Relaxed structures: Pnma Ni2Ge(100) on P63/mmc Dy(10-10)

3 cells of Ni2Ge(100) on 4 of Dy(10-10), with [001] along [1-210]; the film is strained by +1.0% and −2.1% in the plane and +0.7% along its normal. The learned potential PET-MAD placed the film on the substrate, for up to three pairs of terminations. DFT then relaxed up to 6 Å on each side of the interface, with the rest of the substrate held and the rest of the film rigid, and the same atoms of each slab alone.

The interface (32 Dy, 30 Ge and 60 Ni atoms), relaxed in r2SCAN+rVV10:
122
Lattice="7.2398 0 0 0 11.1267 0 0 0 38.4" pbc="T T F"
Dy 1.795 4.171 7.343
Dy 5.415 4.171 7.343
Dy 1.795 9.735 7.343
Dy 5.415 9.735 7.343
Dy 3.604 1.386 8.452
Dy 7.224 1.386 8.452
Dy 3.604 6.949 8.452
Dy 7.224 6.949 8.452
Dy 3.613 4.171 10.429
Dy 7.233 4.171 10.429
Dy 3.613 9.734 10.429
Dy 7.233 9.734 10.429
Dy 1.806 1.388 11.511
Dy 5.426 1.388 11.511
Dy 1.806 6.952 11.511
Dy 5.426 6.952 11.511
Dy 5.48 4.172 13.528
Dy 1.833 4.172 13.554
Dy 1.839 9.737 13.777
Dy 5.466 9.737 13.784
Dy 0 1.329 14.621
Dy 3.667 1.339 14.585
Dy -0.001 7.018 14.618
Dy 3.668 7.008 14.582
Dy 0.058 4.178 16.448
Dy 3.721 4.178 16.459
Dy 3.732 9.742 17.321
Dy 0.175 9.742 17.362
Dy 1.841 1.793 17.506
Dy 1.841 6.565 17.505
Dy 5.534 1.779 17.727
Dy 5.535 6.579 17.726
Ni 2.392 4.18 19.011
Ni 4.982 4.18 19.085
Ni 2.506 0.253 19.289
Ni 2.506 8.107 19.288
Ge 0.044 4.181 19.488
Ge 0.086 0.458 19.725
Ge 0.086 7.901 19.725
Ni 4.953 0.419 19.872
Ni 4.953 7.942 19.87
Ge 3.651 2.369 20.01
Ge 3.651 5.991 20.009
Ni 1.303 2.337 20.438
Ni 1.304 6.023 20.439
Ge 3.721 9.743 20.456
Ni 1.298 9.743 20.571
Ni 6.004 2.398 20.971
Ni 6.004 5.963 20.971
Ni 6.108 9.744 21.144
Ni 3.002 4.181 21.572
Ni 3.001 0.547 21.701
Ni 3 7.814 21.7
Ni 0.393 4.181 21.969
Ni 0.43 0.485 22.124
Ni 0.43 7.877 22.125
Ge 5.337 0.538 22.394
Ge 5.324 4.181 22.374
Ge 5.337 7.823 22.393
Ge 1.702 2.364 22.759
Ge 1.702 5.997 22.759
Ge 1.716 9.744 22.858
Ni 4.107 9.743 23.048
Ni 4.061 2.365 23.095
Ni 4.061 5.995 23.095
Ni 6.636 2.343 23.593
Ni 6.636 6.022 23.593
Ni 6.633 9.746 23.64
Ni 2.382 0.492 24.147
Ni 2.374 4.18 24.125
Ni 2.382 7.868 24.146
Ni 4.942 0.468 24.755
Ni 4.942 4.177 24.755
Ni 4.942 7.886 24.755
Ge 0.058 0.474 24.948
Ge 0.058 4.183 24.948
Ge 0.058 7.892 24.948
Ge 3.678 2.329 25.383
Ge 3.678 6.038 25.383
Ge 3.678 9.747 25.383
Ni 1.323 2.322 25.575
Ni 1.323 6.031 25.575
Ni 1.323 9.74 25.575
Ni 6.032 2.324 26.162
Ni 6.032 6.033 26.162
Ni 6.032 9.742 26.162
Ni 2.919 0.475 26.675
Ni 2.919 4.184 26.675
Ni 2.919 7.893 26.675
Ni 0.383 0.473 27.252
Ni 0.383 4.182 27.252
Ni 0.383 7.891 27.252
Ge 5.281 0.472 27.504
Ge 5.281 4.181 27.504
Ge 5.281 7.89 27.504
Ge 1.595 2.329 27.959
Ge 1.595 6.037 27.959
Ge 1.595 9.746 27.959
Ni 3.961 2.329 28.137
Ni 3.961 6.037 28.137
Ni 3.961 9.746 28.137
Ni 6.493 2.327 28.664
Ni 6.493 6.036 28.664
Ni 6.493 9.745 28.664
Ni 2.423 0.475 29.215
Ni 2.423 4.184 29.215
Ni 2.423 7.893 29.215
Ni 4.841 0.476 29.776
Ni 4.841 4.185 29.776
Ni 4.841 7.894 29.776
Ni 1.202 2.33 30.335
Ni 1.202 6.039 30.335
Ni 1.202 9.748 30.335
Ge 7.131 0.476 30.529
Ge 7.131 4.185 30.529
Ge 7.131 7.894 30.529
Ge 3.538 2.332 30.554
Ge 3.538 6.041 30.554
Ge 3.538 9.75 30.554
Ni 5.841 2.331 31.017
Ni 5.841 6.04 31.017
Ni 5.841 9.749 31.017

The strained slab of Pnma Ni2Ge(100) alone (30 Ge and 60 Ni atoms), relaxed in r2SCAN+rVV10:
90
Lattice="7.2398 0 0 0 11.1267 0 0 0 25.6" pbc="T T F"
Ni 2.312 0.472 6.897
Ni 2.312 4.181 6.897
Ni 2.312 7.889 6.896
Ge 3.614 2.326 7.292
Ge 3.614 6.035 7.292
Ge 3.613 9.744 7.29
Ge 0.027 0.472 7.365
Ge 0.027 4.181 7.365
Ge 0.027 7.889 7.365
Ni 4.92 0.471 7.593
Ni 4.92 4.18 7.593
Ni 4.92 7.89 7.593
Ni 1.329 2.326 8.142
Ni 1.329 6.035 8.142
Ni 1.33 9.744 8.142
Ni 6.12 2.326 8.704
Ni 6.12 6.035 8.704
Ni 6.121 9.744 8.704
Ni 3.014 0.471 9.27
Ni 3.014 4.18 9.27
Ni 3.014 7.889 9.27
Ni 0.451 0.472 9.766
Ni 0.451 4.181 9.766
Ni 0.451 7.89 9.766
Ge 5.324 0.471 9.988
Ge 5.324 4.18 9.988
Ge 5.324 7.889 9.988
Ge 1.794 2.326 10.393
Ge 1.794 6.035 10.393
Ge 1.794 9.744 10.392
Ni 4.125 2.325 10.732
Ni 4.125 6.034 10.732
Ni 4.125 9.743 10.732
Ni 6.692 2.327 11.251
Ni 6.692 6.036 11.251
Ni 6.692 9.745 11.251
Ni 2.447 0.47 11.783
Ni 2.447 4.179 11.783
Ni 2.447 7.888 11.783
Ni 5.014 0.468 12.39
Ni 5.014 4.176 12.39
Ni 5.014 7.885 12.39
Ge 0.13 0.474 12.584
Ge 0.13 4.183 12.584
Ge 0.13 7.892 12.584
Ge 3.75 2.329 13.018
Ge 3.75 6.038 13.018
Ge 3.75 9.747 13.018
Ni 1.395 2.322 13.21
Ni 1.395 6.031 13.21
Ni 1.395 9.74 13.21
Ni 6.105 2.323 13.797
Ni 6.105 6.032 13.797
Ni 6.105 9.741 13.797
Ni 2.991 0.475 14.31
Ni 2.991 4.184 14.31
Ni 2.991 7.893 14.31
Ni 0.455 0.473 14.887
Ni 0.455 4.182 14.887
Ni 0.455 7.89 14.887
Ge 5.353 0.472 15.14
Ge 5.353 4.181 15.14
Ge 5.353 7.89 15.14
Ge 1.668 2.328 15.594
Ge 1.668 6.037 15.594
Ge 1.668 9.746 15.594
Ni 4.033 2.328 15.772
Ni 4.033 6.037 15.772
Ni 4.033 9.746 15.772
Ni 6.565 2.326 16.299
Ni 6.565 6.035 16.299
Ni 6.565 9.744 16.299
Ni 2.495 0.475 16.851
Ni 2.495 4.184 16.851
Ni 2.495 7.893 16.851
Ni 4.914 0.476 17.411
Ni 4.914 4.185 17.411
Ni 4.914 7.894 17.411
Ni 1.274 2.33 17.97
Ni 1.274 6.039 17.97
Ni 1.274 9.748 17.97
Ge 7.203 0.475 18.164
Ge 3.61 2.331 18.189
Ge 7.203 4.184 18.164
Ge 3.61 6.04 18.189
Ge 7.203 7.893 18.164
Ge 3.61 9.749 18.189
Ni 5.914 2.33 18.653
Ni 5.914 6.039 18.653
Ni 5.914 9.748 18.653
